Relaxed structures from a DFT study of interstitial N in Si (Fd-3m)

They can include metastable forms, forms that only their symmetry keeps from distorting, and reference structures, such as a clean host or a free molecule. Many lattices were held, and may come from another functional. Learned potentials proposed many of the starting structures, and made any amorphous part.

A supercell with the defect (1 N and 216 Si atoms, charge +1), relaxed in r2SCAN:
217
Lattice="16.3327 0 0 0 0 16.3327 0 -16.3327 0" pbc="T T T"
Si 11.556 -15.653 0.691
Si 0.689 -15.644 0.696
Si 6.151 -15.645 0.682
Si 3.423 -12.91 0.693
Si 8.849 -12.93 0.676
Si 14.29 -12.918 0.691
Si 0.688 -10.182 0.682
Si 6.127 -10.206 0.681
Si 11.568 -10.211 0.676
Si 3.403 -7.484 0.676
Si 8.843 -7.489 0.682
Si 14.283 -7.514 0.682
Si 0.68 -4.777 0.691
Si 6.122 -4.765 0.676
Si 11.547 -4.785 0.691
Si 8.818 -2.05 0.683
Si 14.282 -2.051 0.696
Si 3.415 -2.043 0.691
Si 4.791 -14.279 2.035
Si 10.201 -14.288 2.045
Si 15.654 -14.282 2.042
Si 7.49 -11.568 2.04
Si 12.927 -11.562 2.046
Si 2.054 -11.542 2.035
Si 10.207 -8.851 2.04
Si 4.765 -8.843 2.04
Si 15.652 -8.848 2.047
Si 12.918 -6.152 2.034
Si 2.045 -6.132 2.045
Si 7.482 -6.126 2.04
Si 4.771 -3.405 2.046
Si 10.181 -3.415 2.034
Si 15.651 -3.412 2.042
Si 2.051 -0.679 2.042
Si 7.485 -0.681 2.047
Si 12.921 -0.682 2.043
Si 8.84 -15.651 3.403
Si 3.427 -15.645 3.38
Si 14.288 -15.65 3.391
Si 0.688 -12.906 3.38
Si 6.138 -12.925 3.413
Si 11.564 -12.926 3.399
Si 3.408 -10.195 3.413
Si 8.848 -10.21 3.404
Si 14.289 -10.202 3.404
Si 0.682 -7.493 3.403
Si 6.123 -7.485 3.404
Si 11.563 -7.499 3.412
Si 3.407 -4.769 3.399
Si 8.834 -4.77 3.412
Si 14.282 -4.789 3.38
Si 11.544 -2.051 3.38
Si 0.683 -2.045 3.39
Si 6.131 -2.043 3.404
Si 2.071 -14.262 4.712
Si 12.928 -14.289 4.747
Si 15.663 -11.552 4.747
Si 15.642 -6.142 4.746
Si 2.044 -3.405 4.747
Si 12.901 -3.432 4.712
Si 4.781 -0.67 4.747
Si 10.191 -0.691 4.746
Si 15.653 -0.68 4.737
Si 7.495 -14.288 4.776
Si 4.774 -11.559 4.766
Si 10.209 -11.57 4.767
Si 12.928 -8.855 4.776
Si 2.045 -8.838 4.776
Si 7.486 -8.847 4.762
Si 4.763 -6.124 4.767
Si 10.199 -6.134 4.766
Si 7.478 -3.405 4.776
Si 0.711 -15.622 6.046
Si 14.26 -2.072 6.044
Si 6.127 -15.651 6.13
Si 11.546 -15.652 6.085
Si 3.409 -12.924 6.118
Si 8.861 -12.931 6.14
Si 14.289 -12.909 6.086
Si 0.682 -10.206 6.129
Si 6.13 -10.202 6.13
Si 11.569 -10.221 6.138
Si 3.402 -7.472 6.139
Si 8.841 -7.492 6.13
Si 14.289 -7.489 6.13
Si 0.681 -4.786 6.085
Si 6.112 -4.764 6.138
Si 11.562 -4.771 6.119
Si 3.424 -2.044 6.086
Si 8.844 -2.044 6.13
Si 15.696 -14.246 7.397
Si 15.608 -3.446 7.396
Si 12.887 -0.725 7.397
Si 2.088 -0.636 7.396
Si 4.765 -14.283 7.485
Si 10.228 -14.306 7.49
Si 2.049 -11.568 7.485
Si 7.492 -11.568 7.489
Si 12.944 -11.587 7.49
Si 10.208 -8.853 7.489
Si 4.765 -8.841 7.488
Si 15.652 -8.847 7.49
Si 2.027 -6.106 7.49
Si 7.48 -6.125 7.488
Si 12.923 -6.125 7.486
Si 4.746 -3.389 7.489
Si 10.208 -3.41 7.486
Si 7.486 -0.68 7.49
Si 14.457 -15.817 8.595
Si 0.518 -1.878 8.595
Si 3.403 -15.654 8.841
Si 8.852 -15.656 8.849
Si 0.679 -12.929 8.841
Si 6.128 -12.928 8.848
Si 3.405 -10.205 8.848
Si 14.294 -10.214 8.849
Si 0.677 -7.48 8.849
Si 11.566 -7.49 8.848
Si 8.843 -4.766 8.848
Si 14.293 -4.764 8.842
Si 6.119 -2.039 8.849
Si 11.569 -2.04 8.842
Si 11.669 -13.03 8.855
Si 8.871 -10.233 8.853
Si 6.1 -7.462 8.853
Si 3.304 -4.664 8.855
N 15.654 -0.68 9.154
Si 13.106 -14.467 10.187
Si 2.043 -14.29 10.199
Si 7.491 -14.291 10.206
Si 4.766 -11.566 10.208
Si 10.263 -11.624 10.197
Si 15.659 -11.573 10.209
Si 12.93 -8.852 10.206
Si 2.042 -8.842 10.206
Si 7.486 -8.847 10.203
Si 4.709 -6.07 10.197
Si 10.205 -6.127 10.208
Si 15.646 -6.121 10.208
Si 7.481 -3.403 10.206
Si 12.928 -3.405 10.2
Si 1.867 -3.227 10.187
Si 4.76 -0.674 10.208
Si 10.212 -0.687 10.209
Si 15.648 -0.683 10.852
Si 11.605 -15.684 11.562
Si 6.126 -15.65 11.567
Si 14.323 -12.967 11.562
Si 3.404 -12.929 11.571
Si 8.863 -12.939 11.563
Si 0.683 -10.206 11.568
Si 6.127 -10.205 11.568
Si 11.577 -10.225 11.563
Si 3.393 -7.47 11.563
Si 8.843 -7.489 11.568
Si 14.287 -7.488 11.567
Si 6.107 -4.755 11.563
Si 11.566 -4.766 11.572
Si 0.649 -4.728 11.561
Si 3.366 -2.01 11.562
Si 8.845 -2.045 11.567
Si 0.796 -15.537 11.777
Si 14.172 -2.159 11.778
Si 4.771 -14.288 12.931
Si 10.234 -14.302 12.912
Si 2.045 -11.562 12.931
Si 7.498 -11.568 12.92
Si 12.94 -11.596 12.912
Si 10.207 -8.86 12.92
Si 4.764 -8.834 12.92
Si 15.652 -8.847 12.925
Si 2.031 -6.099 12.912
Si 7.473 -6.126 12.92
Si 12.926 -6.133 12.932
Si 4.737 -3.392 12.912
Si 10.2 -3.407 12.932
Si 7.486 -0.681 12.925
Si 15.644 -14.233 13.04
Si 15.66 -3.462 13.04
Si 2.099 -0.689 13.04
Si 12.87 -0.673 13.04
Si 8.858 -15.656 14.277
Si 14.286 -15.65 14.345
Si 3.446 -15.628 14.348
Si 0.704 -12.887 14.348
Si 6.134 -12.924 14.284
Si 11.573 -12.935 14.287
Si 3.409 -10.198 14.284
Si 8.848 -10.21 14.29
Si 14.293 -10.221 14.276
Si 0.677 -7.474 14.277
Si 6.123 -7.485 14.29
Si 11.561 -7.497 14.285
Si 3.398 -4.76 14.287
Si 8.835 -4.772 14.285
Si 14.266 -4.809 14.349
Si 11.523 -2.066 14.349
Si 0.683 -2.046 14.345
Si 6.112 -2.039 14.276
Si 7.5 -14.289 15.637
Si 4.773 -11.56 15.644
Si 10.21 -11.571 15.647
Si 12.928 -8.862 15.637
Si 2.044 -8.833 15.637
Si 4.762 -6.123 15.647
Si 10.198 -6.135 15.644
Si 7.471 -3.405 15.637
Si 2.058 -14.275 15.685
Si 12.917 -14.279 15.678
Si 15.65 -11.541 15.677
Si 7.486 -8.847 15.65
Si 15.654 -6.153 15.678
Si 2.054 -3.416 15.678
Si 12.914 -3.419 15.684
Si 4.792 -0.683 15.677
Si 10.179 -0.679 15.678
Si 15.652 -0.681 15.69
